Relaxed structures from a DFT study of the Σ5 (001) twist grain boundary in bcc Ta

They can include metastable forms and reference structures, such as a clean host or a free molecule. Learned potentials proposed many of the starting structures, and made any amorphous part.

One form of the boundary (Ta87), relaxed in r2SCAN:
87
Lattice="5.2254 -5.2254 0.001 5.2254 5.2254 -0.0013 3.1548 -2.0954 29.3659" pbc="T T T"
Ta 2.613 -2.613 0
Ta 3.654 0.52 0.003
Ta 4.712 3.667 0.012
Ta 7.828 -2.583 1.647
Ta 1.57 -0.506 1.616
Ta 5.747 1.553 1.629
Ta 4.71 -1.623 1.667
Ta 8.883 0.533 1.692
Ta 3.662 0.519 3.157
Ta 5.773 -3.696 3.304
Ta 6.779 -0.501 3.281
Ta 7.706 2.676 3.375
Ta 4.829 3.606 3.35
Ta 8.884 0.524 4.838
Ta 7.849 -2.567 4.859
Ta 4.715 -1.614 4.865
Ta 2.143 -0.061 5.437
Ta 5.206 1.107 5.428
Ta 7.622 2.515 6.336
Ta 4.952 3.76 6.319
Ta 5.289 -3.698 6.925
Ta 7.264 -0.489 6.921
Ta 8.271 -3.359 7.522
Ta 4.292 -0.806 7.535
Ta 1.637 -0.55 8.43
Ta 5.698 1.609 8.422
Ta 6.279 -2.097 9.027
Ta 9.363 -1.044 8.986
Ta 8.418 2.09 8.994
Ta 8.427 -3.266 10.494
Ta 4.135 -0.93 10.509
Ta 5.259 -4.207 10.571
Ta 7.291 0.016 10.562
Ta 6.28 3.133 10.701
Ta 7.306 -5.23 12.23
Ta 6.279 -2.094 12.18
Ta 9.37 -1.037 12.199
Ta 5.253 1.039 12.221
Ta 8.409 2.072 12.208
Ta 8.374 -3.141 13.832
Ta 4.201 -1.047 13.849
Ta 6.271 3.128 13.836
Ta 5.234 -4.181 13.862
Ta 7.32 -0.012 13.869
Ta 7.334 -5.229 15.529
Ta 6.285 -2.09 15.497
Ta 9.404 -1.055 15.517
Ta 5.231 1.04 15.534
Ta 8.37 2.079 15.503
Ta 8.352 -3.14 17.144
Ta 6.299 3.128 17.135
Ta 5.196 -4.173 17.158
Ta 4.235 -1.065 17.166
Ta 7.325 -0.007 17.185
Ta 7.325 -5.235 18.665
Ta 6.313 -2.118 18.803
Ta 8.346 2.105 18.795
Ta 9.47 -1.172 18.856
Ta 5.178 1.164 18.872
Ta 7.326 -0.005 20.339
Ta 5.187 -4.192 20.371
Ta 4.242 -1.058 20.379
Ta 7.907 -3.711 20.944
Ta 11.968 -1.552 20.936
Ta 9.313 -1.295 21.83
Ta 5.334 1.257 21.844
Ta 6.341 -1.612 22.445
Ta 8.316 1.597 22.441
Ta 8.653 -5.861 23.046
Ta 5.983 -4.617 23.029
Ta 8.399 -3.209 23.937
Ta 11.462 -2.04 23.929
Ta 4.721 -2.625 24.527
Ta 8.89 -0.488 24.5
Ta 5.756 0.465 24.507
Ta 8.776 -5.707 26.015
Ta 5.899 -4.778 25.991
Ta 6.826 -1.601 26.085
Ta 7.832 1.594 26.062
Ta 9.943 -2.621 26.209
Ta 7.857 -3.655 27.737
Ta 4.722 -2.634 27.674
Ta 12.034 -1.596 27.75
Ta 8.895 -0.479 27.699
Ta 5.776 0.481 27.719
Ta 8.893 -5.768 29.354
Ta 9.951 -2.621 29.363

One form of the boundary (Ta89), relaxed in r2SCAN:
89
Lattice="5.2254 -5.2254 -0.0015 5.2254 5.2254 -0.002 -0.4536 -2.044 29.9975" pbc="T T T"
Ta 5.787 1.572 0.015
Ta 2.613 2.613 0
Ta 8.893 0.542 0.059
Ta 3.664 0.54 1.474
Ta 4.659 3.656 1.603
Ta 5.737 -3.553 1.662
Ta 2.642 -2.569 1.65
Ta 6.754 -0.667 1.792
Ta 1.548 -0.436 3.114
Ta 5.767 1.57 3.188
Ta 8.835 0.58 3.262
Ta 2.959 2.177 3.668
Ta 4.223 -0.916 3.777
Ta 5.617 -3.27 4.677
Ta 6.911 -0.552 4.879
Ta 4.906 3.77 4.853
Ta 7.557 2.433 5.227
Ta 2.16 0.125 5.806
Ta 4.797 1.21 5.906
Ta 9.184 0.459 6.506
Ta 4.692 -1.619 6.625
Ta 7.968 -2.287 7.088
Ta 6.019 3.61 7.542
Ta 6.746 0.463 7.655
Ta 5.905 -4.01 8.258
Ta 3.324 0.13 8.349
Ta 3.152 -2.787 8.936
Ta 5.816 -1.454 9.319
Ta 9.024 -0.55 9.29
Ta 5.094 1.958 9.485
Ta 1.266 -0.906 10.37
Ta 7.747 -3.064 10.489
Ta 7.111 0.596 10.897
Ta 4.938 -3.646 10.986
Ta 3.947 -0.426 11.043
Ta 9.205 -0.667 12.367
Ta 2.852 -2.562 12.532
Ta 5.005 1.7 12.503
Ta 6.072 -1.556 12.554
Ta 1.81 0.527 12.672
Ta 7.101 0.551 14.132
Ta 4.936 -3.636 14.178
Ta 8.116 -2.604 14.178
Ta 0.816 -1.547 14.207
Ta 3.975 -0.515 14.192
Ta 6.013 -1.53 15.805
Ta 9.172 -0.499 15.791
Ta 1.871 0.558 15.82
Ta 5.051 1.591 15.82
Ta 2.886 -2.596 15.865
Ta 8.177 -2.572 17.325
Ta 3.915 -0.489 17.443
Ta 4.982 -3.745 17.495
Ta 7.135 0.517 17.465
Ta 0.782 -1.378 17.63
Ta 6.04 -1.619 18.954
Ta 5.049 1.601 19.012
Ta 2.876 -2.642 19.101
Ta 2.24 1.019 19.508
Ta 8.721 -1.139 19.627
Ta 4.893 -4.003 20.512
Ta 0.963 -1.496 20.708
Ta 4.171 -0.591 20.679
Ta 6.835 0.742 21.061
Ta 6.663 -2.175 21.648
Ta 4.082 1.965 21.739
Ta 3.241 -2.509 22.342
Ta 3.968 -5.656 22.456
Ta 2.02 0.241 22.91
Ta 5.295 -0.426 23.372
Ta 0.803 -2.504 23.491
Ta 5.19 -3.256 24.092
Ta 7.827 -2.17 24.191
Ta 2.43 -4.478 24.771
Ta 5.081 -5.815 25.144
Ta 3.076 -1.493 25.118
Ta 4.37 1.225 25.32
Ta 5.764 -1.129 26.22
Ta 7.028 -4.222 26.329
Ta 1.153 -2.625 26.735
Ta 4.22 -3.615 26.809
Ta 8.439 -1.609 26.883
Ta 3.233 -1.379 28.205
Ta 7.345 0.524 28.347
Ta 4.25 1.508 28.336
Ta 5.328 -5.701 28.394
Ta 6.323 -2.585 28.523
Ta 1.094 -2.587 29.938
Ta 4.2 -3.618 29.982
